Relaxed structures from a DFT study of these cases:
- Sb in place of one Si atom in the top plane of the Co/Si-terminated CoSi(100) surface
- Sb in place of one Si atom 0.6 Å below the Co/Si-terminated CoSi(100) surface
- Sb in place of one Si atom 3.0 Å below the Co/Si-terminated CoSi(100) surface
- Sb in place of one Si atom 4.4 Å below the Co/Si-terminated CoSi(100) surface

They can include metastable forms, forms that only their symmetry keeps from distorting, and reference structures, such as a clean host or a free molecule. Many lattices were held, and may come from another functional. Learned potentials proposed many of the starting structures, and made any amorphous part.

A slab (40 Co, 1 Sb and 39 Si atoms), relaxed in rev-vdW-DF2 with the first 24 atoms held:
80
Lattice="8.833 0 0 0 8.833 0 0 0 23.3" pbc="T T F"
Co 3.776 1.568 5.5
Co 8.193 1.568 5.5
Co 3.776 5.985 5.5
Co 8.193 5.985 5.5
Si 2.903 3.722 5.555
Si 7.319 3.722 5.555
Si 2.903 8.139 5.555
Si 7.319 8.139 5.555
Si 1.514 1.514 6.374
Si 5.93 1.514 6.374
Co 0.64 3.776 6.428
Co 5.056 3.776 6.428
Si 1.514 5.93 6.374
Si 5.93 5.93 6.374
Co 0.64 8.193 6.428
Co 5.056 8.193 6.428
Co 2.848 2.848 7.708
Co 7.265 2.848 7.708
Co 2.848 7.265 7.708
Co 7.265 7.265 7.708
Si 3.722 0.695 7.763
Si 8.139 0.695 7.763
Si 3.722 5.111 7.763
Si 8.139 5.111 7.763
Co 1.576 0.632 8.635
Co 5.993 0.632 8.631
Si 0.689 2.892 8.569
Si 5.103 2.892 8.566
Co 1.576 5.046 8.632
Co 5.994 5.046 8.631
Si 0.688 7.311 8.566
Si 5.105 7.31 8.564
Co 3.776 1.554 9.922
Co 8.199 1.554 9.923
Co 3.778 5.971 9.914
Co 8.196 5.97 9.918
Si 2.9 3.705 9.976
Si 7.323 3.706 9.974
Si 2.904 8.128 9.971
Si 7.322 8.129 9.973
Si 1.512 1.499 10.805
Si 5.931 1.502 10.786
Co 0.644 3.752 10.843
Co 5.057 3.757 10.827
Si 1.513 5.917 10.781
Si 5.93 5.921 10.778
Co 0.641 8.181 10.836
Co 5.055 8.181 10.827
Co 2.838 2.834 12.133
Co 7.26 2.832 12.121
Co 2.84 7.255 12.113
Co 7.257 7.254 12.115
Si 3.717 0.676 12.203
Si 8.154 0.679 12.211
Si 3.725 5.091 12.18
Si 8.143 5.082 12.185
Co 5.994 0.649 13.009
Si 0.715 2.884 13.049
Si 5.118 2.897 12.998
Co 1.577 5.071 12.999
Co 5.991 5.067 12.997
Si 0.69 7.311 12.992
Si 5.11 7.312 12.987
Co 1.574 0.649 13.062
Co 3.758 1.584 14.316
Co 8.144 1.57 14.325
Co 3.726 5.985 14.297
Co 8.127 5.975 14.292
Si 2.901 3.746 14.498
Si 7.31 3.737 14.514
Si 2.895 8.144 14.492
Si 7.297 8.144 14.52
Co 5.105 3.803 15.105
Co 0.662 3.868 15.123
Si 5.888 6.009 15.15
Co 0.641 8.111 15.117
Co 5.09 8.202 15.095
Si 5.901 1.592 15.171
Si 1.475 6.001 15.163
Sb 1.453 1.556 15.821

A slab (40 Co, 1 Sb and 39 Si atoms), relaxed in rev-vdW-DF2 with the first 24 atoms held:
80
Lattice="8.833 0 0 0 8.833 0 0 0 23.3" pbc="T T F"
Co 3.776 1.568 5.5
Co 8.193 1.568 5.5
Co 3.776 5.985 5.5
Co 8.193 5.985 5.5
Si 2.903 3.722 5.555
Si 7.319 3.722 5.555
Si 2.903 8.139 5.555
Si 7.319 8.139 5.555
Si 1.514 1.514 6.374
Si 5.93 1.514 6.374
Co 0.64 3.776 6.428
Co 5.056 3.776 6.428
Si 1.514 5.93 6.374
Si 5.93 5.93 6.374
Co 0.64 8.193 6.428
Co 5.056 8.193 6.428
Co 2.848 2.848 7.708
Co 7.265 2.848 7.708
Co 2.848 7.265 7.708
Co 7.265 7.265 7.708
Si 3.722 0.695 7.763
Si 8.139 0.695 7.763
Si 3.722 5.111 7.763
Si 8.139 5.111 7.763
Co 1.577 0.63 8.63
Co 5.994 0.629 8.635
Si 0.689 2.895 8.566
Si 5.106 2.895 8.564
Co 5.992 5.048 8.634
Co 1.576 5.051 8.632
Si 0.689 7.309 8.566
Si 5.104 7.308 8.568
Co 3.788 1.551 9.909
Co 8.194 1.556 9.916
Co 3.782 5.969 9.927
Co 8.196 5.971 9.919
Si 2.908 3.713 9.966
Si 7.318 3.709 9.981
Si 2.907 8.125 9.976
Si 7.318 8.124 9.975
Si 1.511 1.503 10.777
Si 5.929 1.507 10.791
Co 0.641 3.758 10.838
Co 5.057 3.765 10.833
Si 1.517 5.919 10.792
Si 5.926 5.919 10.794
Co 0.643 8.179 10.828
Co 5.055 8.178 10.839
Co 2.835 2.824 12.075
Co 7.245 2.836 12.13
Co 2.852 7.254 12.126
Co 7.256 7.257 12.122
Si 3.73 0.684 12.21
Si 8.145 0.688 12.181
Si 3.705 5.051 12.247
Si 8.141 5.086 12.185
Co 1.588 0.647 13.01
Co 5.992 0.649 13.013
Si 0.751 2.919 13.041
Si 5.056 2.91 13.01
Co 1.56 5.071 13
Co 6.003 5.061 13.019
Si 0.7 7.319 12.986
Si 5.109 7.304 13.006
Co 8.151 1.559 14.295
Co 3.727 5.992 14.329
Co 8.16 5.995 14.293
Co 3.736 1.552 14.355
Si 7.341 3.735 14.54
Si 2.912 8.15 14.542
Si 7.328 8.154 14.516
Si 1.479 1.591 15.129
Si 5.912 1.597 15.15
Co 0.664 3.79 15.137
Co 5.154 3.806 15.082
Si 1.493 5.999 15.118
Co 0.691 8.209 15.109
Co 5.123 8.21 15.117
Si 5.915 6.021 15.153
Sb 2.98 3.77 16.177

A slab (40 Co, 1 Sb and 39 Si atoms), relaxed in rev-vdW-DF2 with the first 24 atoms held:
80
Lattice="8.833 0 0 0 8.833 0 0 0 23.3" pbc="T T F"
Co 3.776 1.568 5.5
Co 8.193 1.568 5.5
Co 3.776 5.985 5.5
Co 8.193 5.985 5.5
Si 2.903 3.722 5.555
Si 7.319 3.722 5.555
Si 2.903 8.139 5.555
Si 7.319 8.139 5.555
Si 1.514 1.514 6.374
Si 5.93 1.514 6.374
Co 0.64 3.776 6.428
Co 5.056 3.776 6.428
Si 1.514 5.93 6.374
Si 5.93 5.93 6.374
Co 0.64 8.193 6.428
Co 5.056 8.193 6.428
Co 2.848 2.848 7.708
Co 7.265 2.848 7.708
Co 2.848 7.265 7.708
Co 7.265 7.265 7.708
Si 3.722 0.695 7.763
Si 8.139 0.695 7.763
Si 3.722 5.111 7.763
Si 8.139 5.111 7.763
Co 1.577 0.64 8.644
Co 5.996 0.632 8.626
Si 0.686 2.9 8.566
Si 5.107 2.899 8.566
Co 1.574 5.05 8.635
Co 5.993 5.043 8.634
Si 0.684 7.314 8.568
Si 5.109 7.3 8.561
Co 3.776 1.576 9.896
Co 8.184 1.562 9.917
Co 3.783 5.954 9.924
Co 8.196 5.971 9.925
Si 2.895 8.084 9.942
Si 2.901 3.721 9.987
Si 7.314 3.718 9.987
Si 7.333 8.124 9.974
Si 5.971 1.519 10.764
Si 1.462 1.553 10.796
Co 0.622 3.775 10.843
Si 1.497 5.914 10.794
Si 5.939 5.913 10.794
Co 5.106 8.135 10.795
Co 0.649 8.194 10.843
Co 5.061 3.76 10.866
Co 2.8 7.188 12.127
Co 7.276 7.259 12.131
Si 8.146 0.69 12.214
Co 7.248 2.849 12.155
Co 2.794 2.937 12.164
Si 3.727 5.1 12.237
Si 8.146 5.104 12.221
Sb 3.71 0.667 12.294
Si 5.173 7.268 13.042
Co 1.451 0.677 13.119
Co 6.064 0.672 13.078
Si 0.663 2.93 13.054
Si 5.128 2.966 13.092
Co 1.555 5.086 13.075
Co 6.005 5.088 13.05
Si 0.685 7.329 13.052
Co 8.132 6.007 14.348
Co 8.121 1.607 14.376
Co 3.713 6.04 14.358
Co 3.703 1.659 14.522
Si 2.88 3.815 14.631
Si 7.303 3.774 14.596
Si 7.295 8.167 14.588
Si 2.841 8.186 14.821
Co 5.079 8.24 15.122
Si 5.893 1.63 15.246
Co 0.661 3.813 15.18
Co 5.097 3.851 15.184
Si 1.445 6.024 15.234
Si 5.883 6.043 15.227
Co 0.632 8.213 15.199
Si 1.425 1.606 15.276

A slab (40 Co, 1 Sb and 39 Si atoms), relaxed in rev-vdW-DF2 with the first 24 atoms held:
80
Lattice="8.833 0 0 0 8.833 0 0 0 23.3" pbc="T T F"
Co 3.776 1.568 5.5
Co 8.193 1.568 5.5
Co 3.776 5.985 5.5
Co 8.193 5.985 5.5
Si 2.903 3.722 5.555
Si 7.319 3.722 5.555
Si 2.903 8.139 5.555
Si 7.319 8.139 5.555
Si 1.514 1.514 6.374
Si 5.93 1.514 6.374
Co 0.64 3.776 6.428
Co 5.056 3.776 6.428
Si 1.514 5.93 6.374
Si 5.93 5.93 6.374
Co 0.64 8.193 6.428
Co 5.056 8.193 6.428
Co 2.848 2.848 7.708
Co 7.265 2.848 7.708
Co 2.848 7.265 7.708
Co 7.265 7.265 7.708
Si 3.722 0.695 7.763
Si 8.139 0.695 7.763
Si 3.722 5.111 7.763
Si 8.139 5.111 7.763
Si 5.074 2.919 8.531
Co 1.574 0.621 8.637
Co 5.996 0.587 8.573
Si 0.703 2.902 8.569
Co 1.578 5.053 8.643
Si 0.694 7.307 8.569
Si 5.098 7.287 8.566
Co 5.998 5.044 8.655
Co 3.695 1.56 9.904
Co 8.267 1.568 9.919
Co 3.768 5.97 9.932
Co 8.223 5.967 9.945
Si 2.897 3.725 10.006
Si 7.387 3.768 9.995
Si 2.881 8.113 9.999
Si 7.355 8.074 9.96
Si 1.525 1.509 10.835
Sb 5.941 1.512 10.832
Si 1.528 5.93 10.821
Si 5.947 5.932 10.822
Co 0.673 3.774 10.88
Co 5.043 3.834 10.871
Co 5.015 8.094 10.87
Co 0.643 8.19 10.87
Co 2.869 2.838 12.178
Co 2.839 7.255 12.18
Co 7.278 7.274 12.161
Si 3.69 0.634 12.285
Si 8.203 0.672 12.321
Co 7.335 2.915 12.251
Si 3.736 5.112 12.251
Si 8.172 5.12 12.256
Co 1.579 0.666 13.097
Si 0.731 2.918 13.073
Si 5.12 2.967 13.121
Co 1.598 5.085 13.075
Co 6.012 5.1 13.084
Si 0.708 7.323 13.062
Si 5.13 7.317 13.071
Co 6.015 0.641 13.157
Co 3.758 1.582 14.378
Co 8.174 1.592 14.418
Co 3.746 6 14.378
Co 8.166 6.009 14.382
Si 2.924 3.756 14.602
Si 7.34 3.767 14.616
Si 2.913 8.165 14.619
Si 7.334 8.17 14.645
Co 0.714 3.813 15.184
Co 5.123 3.825 15.216
Si 1.495 6.025 15.236
Si 5.91 6.03 15.249
Co 0.704 8.222 15.181
Co 5.11 8.219 15.195
Si 1.505 1.608 15.254
Si 5.909 1.616 15.28
